Relaxed surfaces of Ir3YLa5 (Cm)

Miller indices refer to the conventional cell with roughly a = 22.8 Å, b = 4.4 Å, c = 7.6 Å, beta = 131.8°. A slab's termination, or an adsorbate's site, needn't be the most stable one. Unless it was free, the lattice is the bulk crystal's, which may come from another functional.

A (001) slab (9 Ir, 15 La and 3 Y atoms), relaxed in r2SCAN with the first 9 atoms held:
27
Lattice="4.3519 0 0 2.176 11.7888 0 0 0 29.9095" pbc="T T F"
La 4.352 8.198 13.225
La 4.352 0.199 13.82
La 2.176 3.566 13.988
Ir 2.176 6.652 14.388
Ir 4.352 10.569 15.001
Ir 4.352 2.615 15.587
La 4.352 5.736 15.991
La 2.176 9.187 16.187
Y 2.176 1.055 16.684
La 2.176 1.379 7.998
La 4.352 5.407 8.29
La 2.176 9.023 8.62
Ir 4.352 0.124 9.396
Ir 2.176 3.999 9.46
Ir 4.352 7.87 10.089
La 4.352 2.71 10.794
La 4.352 10.923 10.94
Y 2.176 6.305 11.144
La 4.352 2.924 18.793
La 4.352 10.188 19.032
La 2.176 6.652 19.192
Ir 2.176 1.373 19.92
Ir 4.352 5.341 20.557
Ir 2.176 9.177 20.577
La 4.352 0.194 21.405
La 2.176 3.949 21.733
Y 4.352 7.909 21.845

A (201) slab (9 Ir, 15 La and 3 Y atoms), relaxed in r2SCAN with the first 11 atoms held:
27
Lattice="4.3519 0 0 2.176 17.8053 0 0 0 26.5476" pbc="T T F"
La 4.352 12.046 11.399
La 2.176 5.431 11.57
Ir 2.176 10.336 12.094
La 2.176 15.204 12.581
La 4.352 8.659 12.804
La 2.176 2.043 13.261
Ir 4.352 13.812 13.816
Ir 4.352 0.217 13.9
Y 2.176 11.993 14.388
La 4.352 5.473 14.978
La 4.352 16.663 15.149
La 2.176 1.035 7.757
Ir 2.176 17.141 8.556
La 4.352 4.325 8.86
La 4.352 15.541 9.044
La 2.176 8.554 9.666
Ir 2.176 2.841 10.074
Ir 4.352 6.87 10.456
Y 4.352 1.034 10.712
Ir 2.176 3.774 15.789
La 2.176 8.743 15.814
La 4.352 2.115 16.475
La 4.352 13.112 16.973
Ir 4.352 7.372 17.098
Ir 2.176 11.289 17.243
Y 2.176 5.763 17.885
La 4.352 9.794 18.551

A (001) slab (6 Ir, 10 La and 2 Y atoms), relaxed in RPBE with the first 8 atoms held:
18
Lattice="4.3807 0 0 2.1904 11.8107 0 0 0 24.8456" pbc="T T F"
Ir 4.381 7.832 10.318
La 4.381 10.947 10.658
La 4.381 2.531 10.855
Y 2.19 6.228 11.407
La 4.381 8.219 13.439
La 4.381 0.187 14.122
La 2.19 3.529 14.242
Ir 2.19 6.614 14.588
La 2.19 1.501 7.85
La 4.381 5.376 8.47
La 2.19 8.814 8.648
Ir 4.381 0.08 9.111
Ir 2.19 3.937 9.602
Ir 4.381 10.57 15.388
Ir 4.381 2.605 15.816
La 4.381 5.622 16.275
La 2.19 9.13 16.512
Y 2.19 1.158 16.947

A (001) slab (6 Ir, 10 La and 2 Y atoms), relaxed in RPBE with the first 9 atoms held:
18
Lattice="4.3807 0 0 2.1904 11.8107 0 0 0 24.8456" pbc="T T F"
La 2.19 1.501 6.6
La 4.381 5.376 7.22
La 2.19 8.814 7.398
Ir 4.381 0.08 7.861
Ir 2.19 3.937 8.352
Ir 4.381 7.832 9.068
La 4.381 10.947 9.408
La 4.381 2.531 9.605
Y 2.19 6.228 10.157
La 4.381 8.125 12.374
La 2.19 3.568 12.689
La 4.381 0.026 12.83
Ir 2.19 6.542 13.546
Ir 4.381 10.493 14.222
Ir 4.381 2.553 14.273
La 4.381 5.387 15.094
La 2.19 9.062 15.383
Y 2.19 1.247 15.529

A (001) slab with CO added as an adsorbate (1 C, 12 Ir, 20 La, 1 O and 4 Y atoms), relaxed in RPBE with the first 18 atoms held:
38
Lattice="8.7614 0 0 2.1904 11.8107 0 0 0 24.8456" pbc="T T F"
La 2.19 1.501 6.6
La 6.571 1.501 6.6
La 4.381 5.376 7.22
La 8.761 5.376 7.22
La 2.19 8.814 7.398
La 6.571 8.814 7.398
Ir 4.381 0.08 7.861
Ir 8.761 0.08 7.861
Ir 2.19 3.937 8.352
Ir 6.571 3.937 8.352
Ir 4.381 7.832 9.068
Ir 8.761 7.832 9.068
La 4.381 10.947 9.408
La 8.761 10.947 9.408
La 4.381 2.531 9.605
La 8.761 2.531 9.605
Y 2.19 6.228 10.157
Y 6.571 6.228 10.157
La 4.382 8.118 12.341
La 8.769 8.127 12.324
La 2.141 3.557 12.716
La 6.559 3.595 12.692
La 4.414 0.034 12.798
La 0.051 0.021 12.868
Ir 6.564 6.546 13.511
Ir 2.185 6.552 13.509
Ir 4.398 2.581 14.244
Ir 4.412 10.473 14.199
Ir 8.791 10.49 14.179
Ir 8.791 2.578 14.435
La 4.37 5.385 15.063
La 8.753 5.468 15.081
La 2.202 9.058 15.341
La 6.588 9.089 15.351
Y 2.343 1.197 15.643
Y 6.525 1.232 15.596
C 8.707 2.097 16.402
O 0.894 2.001 17.248

A (001) slab with CO added as an adsorbate (1 C, 12 Ir, 20 La, 1 O and 4 Y atoms), relaxed in RPBE with the first 18 atoms held:
38
Lattice="8.7614 0 0 2.1904 11.8107 0 0 0 24.8456" pbc="T T F"
La 2.19 1.501 6.6
La 6.571 1.501 6.6
La 4.381 5.376 7.22
La 8.761 5.376 7.22
La 2.19 8.814 7.398
La 6.571 8.814 7.398
Ir 4.381 0.08 7.861
Ir 8.761 0.08 7.861
Ir 2.19 3.937 8.352
Ir 6.571 3.937 8.352
Ir 4.381 7.832 9.068
Ir 8.761 7.832 9.068
La 4.381 10.947 9.408
La 8.761 10.947 9.408
La 4.381 2.531 9.605
La 8.761 2.531 9.605
Y 2.19 6.228 10.157
Y 6.571 6.228 10.157
La 4.371 8.121 12.333
La 8.761 8.119 12.339
La 2.243 3.559 12.719
La 6.583 3.594 12.699
La 8.738 0.033 12.8
La 4.328 0.017 12.873
Ir 6.58 6.54 13.509
Ir 2.193 6.555 13.524
Ir 8.746 2.579 14.246
Ir 4.352 10.472 14.203
Ir 8.729 10.485 14.181
Ir 4.353 2.577 14.441
La 8.777 5.383 15.069
La 4.382 5.467 15.087
La 6.564 9.044 15.34
La 2.163 9.096 15.359
Y 2.036 1.196 15.648
Y 6.619 1.225 15.597
C 4.436 2.087 16.403
O 3.49 1.988 17.253
